Relaxed crystal structures

La5Ga2Bi (I4/mcm), relaxed in r2SCAN+rVV10:
{"group": "I4/mcm", "cell": {"a": 8.596, "c": 13.524}, "sites": [["La", "4c", 0, 0, 0], ["La", "16l", 0.1542, 0.6542, 0.1422], ["Ga", "8h", 0.3538, 0.8538, 0], ["Bi", "4a", 0, 0, 0.25]]}

Nd5GaBi3 (P63/mcm), relaxed in r2SCAN+rVV10:
{"group": "P6_3/mcm", "cell": {"a": 9.651, "c": 6.524}, "sites": [["Nd", "4d", "1/3", "2/3", 0], ["Nd", "6g", 0.257, 0, 0.25], ["Ga", "2b", 0, 0, 0], ["Bi", "6g", 0.6144, 0, 0.25]]}

Al2BiAs (I-42d), relaxed in r2SCAN+rVV10:
{"group": "I-42d", "cell": {"a": 6.004, "c": 11.914}, "sites": [["Al", "8d", 0.2852, 0.25, 0.125], ["Bi", "4a", 0, 0, 0], ["As", "4b", 0, 0, 0.5]]}

Na6GaAs3 (P-1), relaxed in r2SCAN+rVV10:
{"group": "P-1", "cell": {"a": 8.072, "b": 8.14, "c": 17.057, "alpha": 94.31, "beta": 95.08, "gamma": 119.67}, "sites": [["Na", "2i", 0.021, 0.326, 0.066], ["Na", "2i", 0.0467, 0.7285, 0.3025], ["Na", "2i", 0.0981, 0.0768, 0.1958], ["Na", "2i", 0.1657, 0.475, 0.4333], ["Na", "2i", 0.2132, 0.9277, 0.6985], ["Na", "2i", 0.2258, 0.227, 0.5589], ["Na", "2i", 0.245, 0.873, 0.5013], ["Na", "2i", 0.2868, 0.6552, 0.8017], ["Na", "2i", 0.315, 0.0179, 0.0599], ["Na", "2i", 0.3644, 0.7417, 0.1956], ["Na", "2i", 0.3723, 0.6263, 0.9992], ["Na", "2i", 0.4458, 0.4655, 0.3069], ["Ga", "2i", 0.291, 0.293, 0.8744], ["Ga", "2i", 0.4527, 0.1224, 0.375], ["As", "2i", 0.008, 0.3199, 0.8818], ["As", "2i", 0.1486, 0.1113, 0.3802], ["As", "2i", 0.2355, 0.5912, 0.6179], ["As", "2i", 0.3057, 1.0044, 0.8824], ["As", "2i", 0.409, 0.4128, 0.1306], ["As", "2i", 0.446, 0.8203, 0.3716]]}

Na6GaAs3 (P21/c), relaxed in r2SCAN+rVV10:
{"group": "P2_1/c", "cell": {"a": 10.617, "b": 6.751, "c": 13.531, "beta": 109.81}, "sites": [["Na", "4e", 0.1516, 0.5204, 0.0349], ["Na", "4e", 0.1634, -0.0319, 0.3022], ["Na", "4e", 0.1428, 0.4954, 0.2844], ["Na", "4e", 0.5272, 0.0348, 0.1154], ["Na", "4e", 0.4884, 0.5374, 0.104], ["Na", "4e", 0.3387, 0.2457, 0.2029], ["Ga", "4e", 0.1685, -0.0088, 0.0351], ["As", "4e", 0.0135, 0.1942, 0.1085], ["As", "4e", 0.3069, 0.2322, 0.963], ["As", "4e", 0.3314, 0.791, 0.1941]]}

Y2GaAs (Cmcm), relaxed in r2SCAN+rVV10:
{"group": "Cmcm", "cell": {"a": 4.194, "b": 22.712, "c": 4.078}, "sites": [["Y", "4c", 0, 0.065, 0.25], ["Y", "4c", 0, 0.3143, 0.25], ["Ga", "4c", 0, 0.4643, 0.25], ["As", "4c", 0, 0.1881, 0.25]]}
